Relaxed surfaces of Ce4PtO9 (Fmmm)

Miller indices refer to the conventional cell with roughly a = 5.5 Å, b = 16.4 Å, c = 16.7 Å. A slab's termination, or an adsorbate's site, needn't be the most stable one. Unless it was free, the lattice is the bulk crystal's, which may come from another functional.

A (133) slab with H2O added as an adsorbate (24 Ce, 2 H, 55 O and 6 Pt atoms), relaxed in r2SCAN with the first 28 atoms held:
87
Lattice="11.6098 0 0 -5.8003 10.1468 0 0 0 23.5802" pbc="T T F"
O 3.804 8.875 6.523
O -0.02 2.442 6.597
O 5.779 5.51 6.625
O 1.96 5.576 6.57
O -1.943 5.669 6.622
O -3.793 8.869 6.575
Pt 5.803 8.968 6.568
O 3.92 2.238 6.659
O 7.708 2.262 6.681
O -0.014 9.061 6.671
Ce 3.855 6.634 7.279
Ce 3.887 0.017 7.423
Ce 7.731 0.002 7.421
Ce 5.792 3.355 7.386
Ce 9.634 3.44 7.418
Ce 1.964 3.46 7.418
Ce -3.816 6.711 7.396
Ce -0.046 6.779 7.379
Pt -0.004 1.152 8.123
O 5.8 7.817 8.109
O 1.924 7.87 8.085
O 5.799 1.125 8.226
O 1.983 1.188 8.178
O 9.622 1.187 8.192
O 3.857 4.474 8.183
O 7.759 4.539 8.21
O -0.026 4.589 8.199
O -1.914 7.882 8.224
O 3.853 0.028 9.726
O 7.725 0.075 9.732
O -1.95 3.433 9.735
O 1.944 3.4 9.745
O 5.8 3.418 9.738
O 3.955 6.738 9.663
O -0.03 6.787 9.725
Pt 1.961 6.8 9.746
O 7.712 6.812 9.725
O -0.002 0.016 9.798
Ce 1.952 1.169 10.549
Ce 5.774 1.206 10.539
Ce 0.001 4.495 10.497
Ce 3.897 4.502 10.532
Ce 7.72 4.555 10.523
Ce -1.942 7.925 10.545
Ce 5.799 7.944 10.534
Ce 9.664 1.241 10.594
O 0.005 2.314 11.35
O 3.868 2.296 11.332
O 7.723 2.323 11.328
O -1.943 5.721 11.298
O 5.816 5.688 11.348
O -3.845 9.056 11.337
O 1.968 5.62 11.35
Pt 1.885 9.048 11.351
O -0.111 9.121 11.424
O 3.874 9.074 11.364
O 5.782 8.02 12.821
O 9.69 1.144 12.87
O 1.894 1.167 12.851
O 5.806 1.248 12.893
O 7.71 4.541 12.898
O 0.075 4.577 12.923
O 3.868 4.575 12.872
Pt -1.914 4.598 12.979
O -1.989 8.05 12.998
O 1.88 7.969 13.024
Ce 0.029 2.29 13.653
Ce 3.882 2.346 13.696
Ce 7.704 2.274 13.666
Ce 2.036 5.679 13.675
Ce 5.809 5.707 13.658
Ce 3.882 9.1 13.688
Ce -3.978 9.172 13.662
Ce -0.024 9.251 13.826
O 1.976 3.394 14.405
O 5.783 3.465 14.42
O 3.911 6.819 14.355
O -0.018 0.061 14.455
O 3.874 0.238 14.469
O 7.722 0.159 14.503
O 9.713 3.293 14.495
O 7.536 6.959 14.53
Pt -2.077 6.968 14.588
O -0.106 7.195 14.758
H 0.662 6.289 15.914
O 1.462 5.741 16.159
H 1.169 4.865 16.432

A (133) slab with H2O added as an adsorbate (24 Ce, 2 H, 55 O and 6 Pt atoms), relaxed in r2SCAN with the first 28 atoms held:
87
Lattice="11.6098 0 0 -5.8003 10.1468 0 0 0 23.5802" pbc="T T F"
O 3.804 8.875 6.523
O -0.02 2.442 6.597
O 5.779 5.51 6.625
O 1.96 5.576 6.57
O -1.943 5.669 6.622
O -3.793 8.869 6.575
Pt 5.803 8.968 6.568
O 3.92 2.238 6.659
O 7.708 2.262 6.681
O -0.014 9.061 6.671
Ce 3.855 6.634 7.279
Ce 3.887 0.017 7.423
Ce 7.731 0.002 7.421
Ce 5.792 3.355 7.386
Ce 9.634 3.44 7.418
Ce 1.964 3.46 7.418
Ce -3.816 6.711 7.396
Ce -0.046 6.779 7.379
Pt -0.004 1.152 8.123
O 5.8 7.817 8.109
O 1.924 7.87 8.085
O 5.799 1.125 8.226
O 1.983 1.188 8.178
O 9.622 1.187 8.192
O 3.857 4.474 8.183
O 7.759 4.539 8.21
O -0.026 4.589 8.199
O -1.914 7.882 8.224
O 3.851 0.03 9.734
O 7.741 0.097 9.715
O -1.951 3.413 9.731
O 1.941 3.406 9.748
O 5.795 3.423 9.736
O 3.947 6.748 9.675
O -0.039 6.778 9.729
O 7.708 6.804 9.73
O 0 0.016 9.79
Pt 1.951 6.806 9.752
Ce 1.956 1.159 10.542
Ce 5.768 1.204 10.524
Ce -0.002 4.481 10.483
Ce 3.889 4.512 10.549
Ce 7.703 4.549 10.521
Ce 5.807 7.947 10.539
Ce 9.671 1.255 10.605
Ce -1.938 7.926 10.567
O 3.866 2.314 11.328
O 7.701 2.313 11.332
O -1.952 5.658 11.277
O -3.866 9.046 11.33
Pt 1.928 9.077 11.331
O 0.025 2.283 11.352
O 1.935 5.639 11.369
O 5.809 5.689 11.354
O -0.064 9.115 11.382
O 3.918 9.127 11.39
O 1.937 1.168 12.849
O 5.772 1.218 12.868
O 9.689 1.223 12.941
O 0.048 4.528 12.897
O 7.681 4.526 12.91
O 3.857 4.599 12.877
O -1.942 8.046 12.921
O 5.776 7.973 12.851
Pt -1.94 4.581 12.955
O 1.95 8.002 12.988
Ce 7.618 2.238 13.643
Ce 0.114 2.261 13.637
Ce 3.872 2.343 13.683
Ce 5.789 5.735 13.659
Ce 1.935 5.754 13.654
Ce -3.884 9.107 13.669
Ce 3.917 9.119 13.715
Ce -0.036 9.182 13.777
O 0.013 0.064 14.428
O 1.936 3.396 14.4
O 5.757 3.413 14.404
O 3.877 6.832 14.414
O 3.882 0.184 14.452
O 7.682 0.159 14.486
O -3.973 6.978 14.484
Pt -1.944 6.88 14.563
O 0.077 6.989 14.56
O -1.932 3.434 14.652
H -1.933 4.165 15.351
O -1.947 5.619 16.104
H -1.108 5.763 16.556

A (133) slab with NH3 added as an adsorbate (24 Ce, 3 H, 1 N, 54 O and 6 Pt atoms), relaxed in r2SCAN with the first 28 atoms held:
88
Lattice="11.6098 0 0 -5.8003 10.1468 0 0 0 23.5802" pbc="T T F"
O 3.804 8.875 6.523
O -0.02 2.442 6.597
O 5.779 5.51 6.625
O 1.96 5.576 6.57
O -1.943 5.669 6.622
O -3.793 8.869 6.575
Pt 5.803 8.968 6.568
O 3.92 2.238 6.659
O 7.708 2.262 6.681
O -0.014 9.061 6.671
Ce 3.855 6.634 7.279
Ce 3.887 0.017 7.423
Ce 7.731 0.002 7.421
Ce 5.792 3.355 7.386
Ce 9.634 3.44 7.418
Ce 1.964 3.46 7.418
Ce -3.816 6.711 7.396
Ce -0.046 6.779 7.379
Pt -0.004 1.152 8.123
O 5.8 7.817 8.109
O 1.924 7.87 8.085
O 5.799 1.125 8.226
O 1.983 1.188 8.178
O 9.622 1.187 8.192
O 3.857 4.474 8.183
O 7.759 4.539 8.21
O -0.026 4.589 8.199
O -1.914 7.882 8.224
O 3.852 0.03 9.737
O 7.742 0.097 9.716
O -1.952 3.413 9.731
O 1.942 3.406 9.748
O 5.795 3.422 9.736
O 3.947 6.747 9.674
O -0.039 6.778 9.73
O 7.706 6.804 9.731
O -0.002 0.016 9.79
Pt 1.951 6.806 9.752
Ce 1.955 1.16 10.545
Ce 5.769 1.205 10.526
Ce -0.003 4.481 10.483
Ce 3.888 4.511 10.547
Ce 7.703 4.55 10.521
Ce 5.808 7.946 10.538
Ce 9.672 1.254 10.604
Ce -1.937 7.927 10.569
O 3.866 2.313 11.332
O 7.702 2.313 11.334
O -1.954 5.66 11.276
O -3.871 9.048 11.329
Pt 1.932 9.077 11.332
O 0.024 2.284 11.352
O 1.935 5.639 11.369
O 5.807 5.688 11.352
O -0.058 9.118 11.381
O 3.923 9.122 11.392
O 1.935 1.168 12.853
O 5.772 1.219 12.874
O 9.691 1.216 12.937
O 0.046 4.526 12.894
O 7.679 4.53 12.912
O 3.859 4.598 12.878
O 5.786 7.964 12.856
O -1.943 8.059 12.913
Pt -1.942 4.579 12.954
O 1.952 8.002 12.989
Ce 7.627 2.236 13.645
Ce 0.105 2.264 13.641
Ce 3.872 2.344 13.685
Ce 5.782 5.732 13.654
Ce 1.93 5.753 13.654
Ce -3.88 9.107 13.67
Ce 3.918 9.118 13.717
Ce -0.041 9.175 13.773
O 0.011 0.058 14.434
O 1.935 3.4 14.404
O 5.757 3.418 14.418
O 3.879 6.828 14.419
O 3.877 0.182 14.46
O 7.689 0.159 14.49
O -3.977 6.984 14.537
O -1.928 3.432 14.649
Pt -1.945 6.872 14.586
O 0.084 6.981 14.556
H -1.934 4.203 15.375
N -1.946 5.574 16.119
H -2.763 5.737 16.7
H -1.135 5.746 16.706

A (133) slab with NH3 added as an adsorbate (24 Ce, 3 H, 1 N, 54 O and 6 Pt atoms), relaxed in r2SCAN with the first 28 atoms held:
88
Lattice="11.6098 0 0 -5.8003 10.1468 0 0 0 23.5802" pbc="T T F"
O 3.804 8.875 6.523
O -0.02 2.442 6.597
O 5.779 5.51 6.625
O 1.96 5.576 6.57
O -1.943 5.669 6.622
O -3.793 8.869 6.575
Pt 5.803 8.968 6.568
O 3.92 2.238 6.659
O 7.708 2.262 6.681
O -0.014 9.061 6.671
Ce 3.855 6.634 7.279
Ce 3.887 0.017 7.423
Ce 7.731 0.002 7.421
Ce 5.792 3.355 7.386
Ce 9.634 3.44 7.418
Ce 1.964 3.46 7.418
Ce -3.816 6.711 7.396
Ce -0.046 6.779 7.379
Pt -0.004 1.152 8.123
O 5.8 7.817 8.109
O 1.924 7.87 8.085
O 5.799 1.125 8.226
O 1.983 1.188 8.178
O 9.622 1.187 8.192
O 3.857 4.474 8.183
O 7.759 4.539 8.21
O -0.026 4.589 8.199
O -1.914 7.882 8.224
O 3.852 0.029 9.738
O 7.736 0.09 9.713
O -1.951 3.423 9.728
O 1.942 3.403 9.749
O 5.797 3.42 9.738
O 3.948 6.739 9.669
O -0.038 6.783 9.729
Pt 1.952 6.802 9.749
O 7.708 6.81 9.729
O 0.007 0.013 9.79
Ce 5.773 1.21 10.534
Ce -0.007 4.483 10.485
Ce 3.89 4.508 10.539
Ce 7.711 4.552 10.521
Ce 5.806 7.942 10.535
Ce 1.954 1.165 10.553
Ce 9.674 1.241 10.59
Ce -1.938 7.927 10.567
O 0.013 2.289 11.347
O 3.868 2.306 11.337
O 7.718 2.314 11.327
O -1.956 5.692 11.287
O 5.811 5.687 11.348
O -3.862 9.053 11.343
Pt 1.924 9.068 11.327
O 1.936 5.632 11.364
O -0.069 9.125 11.397
O 3.912 9.09 11.363
O 1.918 1.179 12.867
O 5.796 1.239 12.889
O 9.693 1.152 12.888
O 0.046 4.529 12.889
O 7.682 4.527 12.908
O 3.863 4.595 12.861
O 5.782 7.971 12.853
Pt -1.94 4.56 12.952
O 1.948 7.995 12.988
O -1.943 8.069 12.954
Ce 7.691 2.247 13.65
Ce 0.044 2.274 13.65
Ce 3.873 2.36 13.693
Ce 1.937 5.728 13.651
Ce 5.777 5.711 13.651
Ce -3.905 9.136 13.669
Ce 3.916 9.095 13.7
Ce -0.016 9.21 13.778
O 1.948 3.449 14.414
O 5.75 3.468 14.433
O 3.878 6.808 14.419
O -0.001 0.051 14.45
O 7.706 0.15 14.502
O 3.886 0.21 14.47
O 9.689 3.311 14.539
O -3.977 7.001 14.542
Pt -1.946 6.899 14.57
O 0.078 7.003 14.574
H -1.938 4.671 15.784
N -1.941 5.632 16.177
H -1.11 5.769 16.742
H -2.765 5.761 16.756

A (133) slab (24 Ce, 54 O and 6 Pt atoms), relaxed in r2SCAN with the first 28 atoms held:
84
Lattice="11.6098 0 0 -5.8003 10.1468 0 0 0 23.5802" pbc="T T F"
O 3.804 8.875 6.523
O -0.02 2.442 6.597
O 5.779 5.51 6.625
O 1.96 5.576 6.57
O -1.943 5.669 6.622
O -3.793 8.869 6.575
Pt 5.803 8.968 6.568
O 3.92 2.238 6.659
O 7.708 2.262 6.681
O -0.014 9.061 6.671
Ce 3.855 6.634 7.279
Ce 3.887 0.017 7.423
Ce 7.731 0.002 7.421
Ce 5.792 3.355 7.386
Ce 9.634 3.44 7.418
Ce 1.964 3.46 7.418
Ce -3.816 6.711 7.396
Ce -0.046 6.779 7.379
Pt -0.004 1.152 8.123
O 5.8 7.817 8.109
O 1.924 7.87 8.085
O 5.799 1.125 8.226
O 1.983 1.188 8.178
O 9.622 1.187 8.192
O 3.857 4.474 8.183
O 7.759 4.539 8.21
O -0.026 4.589 8.199
O -1.914 7.882 8.224
O 3.852 0.026 9.732
O 7.73 0.089 9.717
O -1.95 3.428 9.731
O 5.797 3.42 9.741
O 3.95 6.738 9.669
O -0.036 6.787 9.724
Pt 1.953 6.802 9.749
O 7.71 6.816 9.723
O 0.011 0.012 9.792
O 1.943 3.403 9.751
Ce 5.776 1.21 10.539
Ce -0.006 4.483 10.486
Ce 3.89 4.509 10.54
Ce 7.712 4.554 10.523
Ce -1.938 7.923 10.54
Ce 5.804 7.944 10.54
Ce 1.953 1.166 10.559
Ce 9.672 1.239 10.592
O 0.007 2.294 11.348
O 3.868 2.3 11.34
O 7.723 2.319 11.328
O -1.957 5.709 11.287
O 5.814 5.694 11.349
Pt 1.913 9.065 11.332
O 1.937 5.632 11.364
O -3.846 9.053 11.355
O -0.083 9.128 11.41
O 3.902 9.082 11.356
O 9.692 1.135 12.88
O 1.906 1.183 12.873
O 5.808 1.245 12.899
O 0.045 4.535 12.887
O 7.683 4.533 12.905
O 3.867 4.595 12.854
O 5.78 7.983 12.856
Pt -1.94 4.57 12.958
O -1.936 8.047 12.968
O 1.941 7.997 12.995
Ce 0.03 2.282 13.661
Ce 7.704 2.258 13.663
Ce 3.876 2.365 13.696
Ce 1.939 5.716 13.658
Ce 5.778 5.705 13.657
Ce 3.911 9.091 13.703
Ce -3.929 9.155 13.683
Ce 0.008 9.23 13.801
O 1.959 3.463 14.4
O 5.743 3.48 14.422
O 3.879 6.803 14.41
O -0.007 0.05 14.458
O 7.712 0.147 14.509
O 3.887 0.207 14.455
O 9.688 3.278 14.483
Pt -1.94 6.905 14.516
O -3.954 7.001 14.51
O 0.058 7 14.561
